Relaxed structures: Cs4HgP2

One point defect at a time was put into Cs4HgP2: Hg-on-P antisite; P-on-Hg antisite. The perfect cell has 28 atoms. Its lattice was held, and the atoms relaxed.

A neutral Hg-on-P antisite in Cs4HgP2 (R-3m), 28-atom cell, spin-polarized, relaxed in r2SCAN:
{"group": "R3m", "cell": {"a": 12.436, "c": 28.385}, "sites": [["Cs", "3a", 0, 0, 0.2239], ["Cs", "3a", 0, 0, 0.3807], ["Cs", "3a", 0, 0, 0.6163], ["Cs", "3a", 0, 0, 0.7856], ["Cs", "9b", 0.0019, 0.5009, 0.3824], ["Cs", "9b", 0.005, 0.5025, 0.6139], ["Cs", "9b", 0.1683, 0.3366, 0.5404], ["Cs", "9b", 0.1729, 0.3457, 0.1287], ["Hg", "3a", 0, 0, 0.0943], ["Hg", "3a", 0, 0, 0.9931], ["Hg", "9b", 0.0003, 0.5001, 0.0003], ["P", "3a", 0, 0, 0.9067], ["P", "9b", 0.0025, 0.5012, 0.0845], ["P", "9b", 0.1683, 0.3366, 0.2496]]}

A neutral Hg-on-P antisite in Cs4HgP2 (R-3m), 28-atom cell, spin-polarized, relaxed in PBEsol:
{"group": "R3m", "cell": {"a": 12.212, "c": 27.929}, "sites": [["Cs", "3a", 0, 0, 0.2237], ["Cs", "3a", 0, 0, 0.3824], ["Cs", "3a", 0, 0, 0.6146], ["Cs", "3a", 0, 0, 0.7853], ["Cs", "9b", 0.0012, 0.5006, 0.384], ["Cs", "9b", 0.0049, 0.5025, 0.6128], ["Cs", "9b", 0.1683, 0.3366, 0.5407], ["Cs", "9b", 0.1725, 0.3451, 0.1285], ["Hg", "3a", 0, 0, 0.0945], ["Hg", "3a", 0, 0, 0.9929], ["Hg", "9b", 0.1667, 0.3334, 0.3336], ["P", "3a", 0, 0, 0.9057], ["P", "9b", 0.0023, 0.5011, 0.0856], ["P", "9b", 0.168, 0.3361, 0.2485]]}

A neutral P-on-Hg antisite in Cs4HgP2 (R-3m), 28-atom cell, spin-polarized, relaxed in r2SCAN:
28
Lattice="6.218 -3.59 9.4616 0 -7.18 -9.4616 6.218 3.59 -9.4616" pbc="T T T"
P 6.429 -3.738 -17.039
Cs 6.099 -3.562 -13.07
Cs 9.249 -5.368 -11.167
Cs 2.887 -5.481 -10.461
Cs 6.234 0.063 -10.419
P 11.939 -6.529 -9.481
Hg 6.229 -7.164 -9.415
Hg 9.351 -1.871 -9.44
Cs 6.229 -3.599 -8.084
P 3.16 -1.739 -7.083
P 6.244 -7.209 -7.01
P 9.327 -1.779 -7.036
Cs 9.355 -5.454 -6.041
Cs 3.168 -5.436 -5.883
Cs 6.239 0.02 -5.873
Cs 3.065 -1.801 -3.559
Cs 9.332 -1.878 -3.531
Cs 6.259 -7.243 -3.406
P 3.052 -5.35 -2.376
P 9.325 -5.417 -2.418
P 6.093 -0.005 -2.347
Cs 6.205 -3.61 -1.374
Hg 9.307 -5.39 -0.018
Cs 3.178 -1.861 1.072
Cs 9.443 -1.692 1.148
Cs 6.224 -7.157 1.646
Cs 6.252 -3.53 3.679
P 6.226 -3.761 7.478

A neutral P-on-Hg antisite in Cs4HgP2 (R-3m), 28-atom cell, spin-polarized, relaxed in PBEsol:
28
Lattice="6.1059 -3.5252 9.3097 0 -7.0505 -9.3097 6.1059 3.5252 -9.3097" pbc="T T T"
P 6.284 -3.662 -16.692
Cs 5.998 -3.512 -12.87
Cs 9.098 -5.28 -10.982
Cs 2.853 -5.369 -10.372
Cs 6.117 0.015 -10.33
Hg 6.112 -7.036 -9.264
P 11.76 -6.377 -9.309
Hg 9.185 -1.836 -9.293
Cs 6.114 -3.529 -7.891
P 6.127 -7.075 -6.871
P 3.1 -1.701 -6.939
P 9.159 -1.738 -6.901
Cs 9.179 -5.35 -5.929
Cs 3.105 -5.342 -5.796
Cs 6.126 0.016 -5.782
Cs 3.013 -1.776 -3.499
Cs 9.167 -1.843 -3.478
Cs 6.138 -7.108 -3.359
P 3.002 -5.27 -2.372
P 9.152 -5.324 -2.407
P 6.002 -0.015 -2.339
Cs 6.086 -3.544 -1.4
Hg 9.132 -5.293 -0.016
Cs 3.079 -1.808 1.085
Cs 9.282 -1.652 1.144
Cs 6.113 -7.022 1.662
Cs 6.136 -3.456 3.606
P 6.122 -3.716 7.358
